Relaxed structures from a DFT study of N on O's site in amorphous In-Ga-Zn oxide (In:Ga:Zn = 1:2:1)

They can include metastable forms and reference structures, such as a clean host or a free molecule. Learned potentials proposed many of the starting structures, and made any amorphous part.

A periodic cell (Ga36In18NO98Zn18, charge -1), relaxed in HSE06:
171
Lattice="12.8631 0 0 0 12.8631 0 0 0 12.8631" pbc="T T T"
In 3.998 1.191 0.139
O 5.245 12.372 0.134
Ga 1.981 6.003 0.303
Zn 0.381 1.902 0.417
O 9.861 5.043 0.435
O 3.618 5.115 0.434
In 3.121 9.697 0.361
O 7.12 9.816 0.399
O 12.494 9.817 0.361
O 2.067 7.837 0.528
O 6.778 5.012 0.552
O 12.001 7.174 0.595
O 8.327 7.365 0.72
O 2.258 2.268 0.827
O 12.069 3.617 0.782
Ga 10.209 2.879 1.031
Ga 6.667 3.221 1.217
Ga 0.446 8.447 1.222
O 4.854 2.779 1.262
In 6.237 8.241 1.279
O 0.149 12.808 1.324
O 8.412 2.748 1.648
Ga 3.11 3.701 1.627
In 10.242 6.898 1.748
O 1.537 4.989 1.813
Ga 5.002 11.63 1.794
O 9.816 11.917 1.82
O 4.72 9.765 1.898
O 3.424 12.746 1.926
O 1.958 10.319 1.981
O 11.033 1.726 2.253
Ga 12.726 4.425 2.349
Ga 1.61 12.08 2.281
Ga 11.424 12.679 2.541
O 10.332 8.73 2.788
O 6.239 12.203 2.945
O 0.41 8.281 3.018
O 11.574 5.689 3.087
O 6.168 7.301 3.07
O 6.579 3.755 3.343
O 8.953 6.349 3.31
In 8.277 11.762 3.284
Zn 3.056 1.302 3.402
O 12.299 11.129 3.361
O 3.248 3.311 3.477
Zn 7.103 5.644 3.486
Zn 8.333 2.524 3.572
Ga 11.812 9.402 3.609
O 1.487 0.306 3.716
O 0.13 3.277 3.734
Zn 2.098 9.247 3.652
Zn 8.763 8.341 3.823
O 7.402 9.784 3.868
O 3.472 7.978 4.093
In 5.298 8.998 4.117
O 8.157 0.767 4.232
Ga 11.473 2.294 4.178
O 11.355 0.448 4.346
O 9.951 3.404 4.267
Ga 9.967 5.233 4.437
Zn 12.762 6.736 4.461
In 5.049 3.283 4.669
Zn 1.724 3.938 4.693
Zn 5.332 12.306 4.67
O 4.372 1.174 4.906
O 4.277 10.691 4.877
Zn 0.578 12.08 4.938
O 1.544 5.851 5.048
O 9.523 11.129 5.029
O 12.063 8.479 5.216
O 1.6 10.278 5.188
Ga 3.153 6.693 5.319
O 8.181 5.257 5.404
O 4.478 5.369 5.447
O 11.1 5.842 5.764
O 8.985 8.277 5.849
Ga 10.684 12.362 5.82
In 7.909 10.125 5.946
O 6.213 8.332 6.035
O 6.731 11.956 6.005
Ga 7.873 0.667 6.073
O 11.863 2.376 6.164
O 2.014 2.641 6.151
O 7.062 2.381 6.314
Ga 3.001 10.855 6.334
Ga 3.281 1.317 6.489
Zn 0.181 9.803 6.469
O 12.347 11.838 6.528
O 2.264 12.602 6.513
In 7.609 6.855 6.564
Zn 10.754 7.886 6.557
O 4.618 3.067 6.761
Zn 8.027 3.956 6.821
N 9.563 0.584 6.87
O 3.395 7.613 7.003
Ga 0.528 2.571 7.198
Ga 4.737 4.861 7.209
Ga 10.526 2.067 7.376
Ga 11.23 5.01 7.409
O 6.507 5.232 7.642
O 4.479 10.694 7.592
In 5.082 8.765 7.692
O 11.698 9.223 7.724
Ga 5.884 1.927 7.777
O 9.791 3.794 7.756
O 1.646 10.34 7.8
O 4.399 0.744 7.916
O 12.783 4.172 7.897
O 7.25 10.181 7.955
Ga 6.056 11.74 7.955
Ga 0.979 12.289 8.013
O 7.061 0.456 8.07
O 11.019 6.615 8.299
O 0.776 1.263 8.421
O 8.338 6.864 8.487
O 3.739 5.365 8.638
Ga 2.793 6.958 8.635
Zn 8.945 0.351 8.828
O 1.068 6.545 8.87
Zn 12.528 7.793 8.891
Ga 11.317 10.392 9.12
O 9.678 11.43 9.127
O 10.754 1.609 9.191
O 5.699 2.92 9.291
Ga 8.477 10.067 9.347
O 5.593 7.699 9.384
O 12.559 11.744 9.356
O 2.352 12.236 9.496
Ga 9.734 7.142 9.634
Ga 4.045 0.016 9.671
In 6.838 6.009 9.657
O 9.936 8.988 9.678
In 0.712 4.7 9.803
O 5.569 11.891 9.831
Zn 3.988 3.754 9.896
O 3.07 8.344 9.887
In 1.811 10.169 9.903
O 2.175 3.333 9.992
O 8.22 1.784 10.191
O 12.672 9.25 10.218
Zn 11.765 0.425 10.313
Zn 1.732 1.46 10.277
In 9.92 3.173 10.301
O 11.66 4.187 10.547
Ga 6.839 3.121 10.691
O 8.199 4.461 10.745
O 7.382 9.693 10.712
O 5.5 4.792 10.899
Ga 4.7 8.316 10.857
O 3.715 1.285 10.966
O 10.861 6.869 11.061
O 8.116 7.028 11.116
O 0.381 0.917 11.573
O 4.548 9.868 11.734
In 6.303 11.168 11.72
O 0.93 5.581 11.764
In 11.457 8.693 11.827
O 11.079 12.042 11.807
O 1.928 10.783 11.887
Ga 8.313 1.23 12.006
Ga 8.194 8.72 12.144
O 9.912 2.14 12.23
O 8.179 12.311 12.223
In 11.751 5.342 12.252
O 6.793 2.276 12.35
O 5.223 7.335 12.409
In 0.164 11.71 12.369
Ga 8.322 5.725 12.492
O 9.747 9.64 12.463
Ga 5.215 5.503 12.553
Ga 9.708 11.444 12.856
